Relaxed structures: Fm-3m BaF2(111) on R-3m YOF(0001)

3 cells of BaF2(111) on 4 of YOF(0001), with [11-2] along [1-210]; the film is strained by +0.4% and +0.4% in the plane and −0.2% along its normal. The learned potential PET-MAD placed the film on the substrate, for up to three pairs of terminations. DFT then relaxed up to 6 Å on each side of the interface, with the rest of the substrate held and the rest of the film rigid, and the same atoms of each slab alone.

The interface (18 Ba, 60 F, 24 O and 24 Y atoms), relaxed in r2SCAN+rVV10:
126
Lattice="7.5721 0 0 -3.786 6.5576 0 0 0 51.84" pbc="T T F"
F 1.896 1.097 6.577
F 5.682 1.097 6.577
F 0.003 4.375 6.577
F 3.789 4.375 6.577
Y 0 2.186 7.639
Y 3.786 2.186 7.639
Y -1.893 5.464 7.639
Y 1.893 5.464 7.639
O 0.001 0 8.21
O 3.788 0 8.21
O -1.891 3.279 8.21
O 1.895 3.279 8.21
O 0 2.186 9.895
O 3.787 2.186 9.895
O -1.893 5.465 9.895
O 1.894 5.465 9.895
Y -0.001 0.001 10.458
Y 3.785 0.001 10.458
Y -1.894 3.279 10.458
Y 1.892 3.279 10.458
F 1.893 1.093 11.517
F 5.679 1.093 11.517
F 0 4.372 11.517
F 3.786 4.372 11.517
F 0 0 12.874
F 3.786 0 12.874
F -1.893 3.279 12.874
F 1.893 3.279 12.874
Y 1.893 1.093 13.92
Y 5.679 1.093 13.92
Y 0 4.372 13.92
Y 3.786 4.372 13.92
O 0 2.186 14.476
O 3.786 2.186 14.476
O -1.893 5.465 14.476
O 1.893 5.465 14.476
O 1.893 1.093 16.193
O 5.679 1.093 16.193
O 0 4.372 16.193
O 3.786 4.372 16.193
Y 0 2.186 16.748
Y 3.786 2.186 16.748
Y -1.893 5.465 16.748
Y 1.893 5.465 16.748
F 0 0 17.795
F 3.786 0 17.795
F -1.893 3.279 17.795
F 1.893 3.279 17.795
F -0.011 2.173 19.167
F 3.79 2.185 19.155
F -1.892 5.463 19.165
F 1.896 5.479 19.168
Y 7.545 0.016 20.192
Y -1.887 3.282 20.24
Y 1.907 3.273 20.182
Y 0.008 6.538 20.238
O 1.908 1.078 20.752
O 5.631 1.121 20.827
O 0.016 4.353 20.765
O 3.799 4.375 20.761
O 7.532 0.018 22.388
O 1.942 3.263 22.424
O -1.883 3.338 22.574
O -0.028 6.498 22.576
Y 1.887 1.082 22.971
Y 3.763 4.419 22.996
Y 0.084 4.294 23.084
Y 5.685 1.096 23.159
F 0.179 2.112 24.072
F 3.771 2.232 24.134
F 1.943 5.394 24.112
F -2.58 5.964 24.555
F -0.633 4.407 25.184
F 5.863 1.097 25.571
F 2.273 3.304 26.192
Ba 0.881 1.225 26.636
Ba 4.785 3.268 26.613
Ba 1.084 5.458 26.741
F 3.448 1 27.511
F 3.647 5.531 27.545
F -0.36 3.265 27.68
F 0.968 1.105 29.325
F 4.737 3.258 29.29
F 1.009 5.468 29.378
Ba 3.49 1.095 30.202
Ba 3.524 5.461 30.225
Ba -0.29 3.274 30.256
F 6.027 1.091 31.116
F 2.241 3.276 31.116
F -1.545 5.462 31.116
F 3.504 1.092 32.898
F -0.282 3.278 32.898
F 3.504 5.464 32.898
Ba 6.028 1.092 33.78
Ba 2.242 3.278 33.78
Ba -1.544 5.464 33.78
F 0.979 1.091 34.661
F 4.765 3.276 34.661
F 0.979 5.462 34.661
F 6.028 1.092 36.443
F 2.242 3.278 36.443
F -1.544 5.464 36.443
Ba 0.98 1.092 37.325
Ba 4.766 3.278 37.325
Ba 0.98 5.464 37.325
F 3.503 1.091 38.206
F -0.283 3.276 38.206
F 3.503 5.462 38.206
F 0.98 1.092 39.989
F 4.766 3.278 39.989
F 0.98 5.464 39.989
Ba 3.499 1.091 40.881
Ba -0.287 3.277 40.881
Ba 3.499 5.463 40.881
F 6.028 1.091 41.782
F 2.242 3.277 41.782
F -1.544 5.463 41.782
F 3.503 1.087 43.523
F -0.283 3.273 43.523
F 3.503 5.459 43.523
Ba 6.025 1.085 44.421
Ba 2.239 3.271 44.421
Ba -1.547 5.457 44.421
F 0.98 1.087 45.234
F 4.766 3.273 45.234
F 0.98 5.458 45.234

The strained slab of Fm-3m BaF2(111) alone (18 Ba and 36 F atoms), relaxed in r2SCAN+rVV10:
54
Lattice="7.5721 0 0 -3.786 6.5576 0 0 0 33.6" pbc="T T F"
F 6.032 1.087 7.12
F 2.246 3.275 7.121
F -1.538 5.46 7.123
Ba 0.983 1.086 7.931
Ba 4.768 3.272 7.934
Ba 0.984 5.458 7.931
F 3.507 1.087 8.829
F -0.28 3.271 8.83
F 3.507 5.458 8.829
F 0.985 1.087 10.57
F 4.77 3.274 10.571
F 0.983 5.46 10.569
Ba 3.505 1.084 11.472
Ba -0.28 3.271 11.471
Ba 3.506 5.457 11.471
F 6.031 1.087 12.362
F 2.245 3.272 12.362
F -1.541 5.458 12.362
F 3.508 1.088 14.145
F -0.278 3.274 14.145
F 3.508 5.46 14.145
Ba 6.032 1.088 15.026
Ba 2.246 3.274 15.026
Ba -1.54 5.46 15.026
F 0.983 1.087 15.907
F 4.769 3.272 15.907
F 0.983 5.458 15.907
F 6.032 1.088 17.69
F 2.246 3.274 17.69
F -1.54 5.46 17.69
Ba 0.984 1.088 18.571
Ba 4.77 3.274 18.571
Ba 0.984 5.46 18.571
F 3.507 1.087 19.452
F -0.279 3.272 19.452
F 3.507 5.458 19.452
F 0.984 1.088 21.235
F 4.77 3.274 21.235
F 0.984 5.46 21.235
Ba 3.503 1.087 22.127
Ba -0.283 3.273 22.127
Ba 3.503 5.459 22.127
F 6.032 1.087 23.028
F 2.245 3.273 23.028
F -1.541 5.459 23.028
F 3.507 1.083 24.77
F -0.279 3.269 24.77
F 3.507 5.455 24.77
Ba 6.028 1.081 25.667
Ba 2.242 3.267 25.667
Ba -1.544 5.453 25.667
F 0.984 1.083 26.48
F 4.77 3.268 26.48
F 0.984 5.454 26.48
